Relaxed point defects in Hf2InN (P63/mmc)

Each is one defect in a periodic cell, named by the atoms that it adds and removes. Nearby atoms may have rearranged, and its site needn't be the most stable one. Unless it was free, the lattice is the bulk crystal's, which may come from another functional.

One In vacancy (Hf36In17N18), relaxed in r2SCAN:
71
Lattice="-9.6967 0 0 4.8483 -8.3976 0 0 0 14.7992" pbc="T T T"
N -1.634 -8.387 0.035
N 1.634 -8.387 0.035
N 0 -5.596 0.012
N -4.848 -2.82 0.035
N -1.614 -2.801 0.012
N 1.614 -2.801 0.012
Hf -3.261 -7.448 1.245
Hf 3.261 -7.448 1.245
Hf -4.848 -4.698 1.245
Hf 0 -7.465 1.254
Hf -1.623 -4.67 1.254
Hf 1.623 -4.67 1.254
Hf -6.464 -1.866 1.254
Hf -3.233 -1.866 1.254
Hf 0 -1.858 1.254
In -1.713 -6.531 3.7
In 1.713 -6.531 3.7
In -6.417 -3.816 3.7
In -3.28 -3.816 3.7
In 0 -3.732 3.7
In -4.848 -0.933 3.7
In -8.13 -0.85 3.7
In -1.567 -0.85 3.7
Hf 0 -7.465 6.146
Hf -1.623 -4.67 6.146
Hf 1.623 -4.67 6.146
Hf -6.464 -1.866 6.146
Hf -3.233 -1.866 6.146
Hf 0 -1.858 6.146
Hf -3.261 -7.448 6.154
Hf 3.261 -7.448 6.154
Hf -4.848 -4.698 6.154
N -1.634 -8.387 7.365
N 1.634 -8.387 7.365
N -3.222 -5.593 7.416
N 0 -5.596 7.387
N 3.222 -5.593 7.416
N -4.848 -2.82 7.365
N -1.614 -2.801 7.387
N 1.614 -2.801 7.387
N 0 -0.012 7.416
Hf -4.848 -6.531 8.644
Hf -1.611 -6.536 8.642
Hf 1.611 -6.536 8.642
Hf -6.463 -3.726 8.642
Hf -3.234 -3.726 8.642
Hf 0 -3.732 8.642
Hf -8.074 -0.935 8.642
Hf -4.848 -0.933 8.64
Hf -1.622 -0.935 8.642
In -3.233 -7.464 11.099
In 0 -7.472 11.099
In 3.233 -7.464 11.099
In -4.848 -4.666 11.099
In -1.613 -4.664 11.099
In 1.613 -4.664 11.099
In -6.458 -1.862 11.099
In -3.239 -1.862 11.099
In 0 -1.869 11.099
Hf -4.848 -6.531 13.555
Hf -1.611 -6.536 13.557
Hf 1.611 -6.536 13.557
Hf -6.463 -3.726 13.557
Hf -3.234 -3.726 13.557
Hf 0 -3.732 13.557
Hf -8.074 -0.935 13.557
Hf -4.848 -0.933 13.559
Hf -1.622 -0.935 13.557
N -3.222 -5.593 14.783
N 3.222 -5.593 14.783
N 0 -0.012 14.783
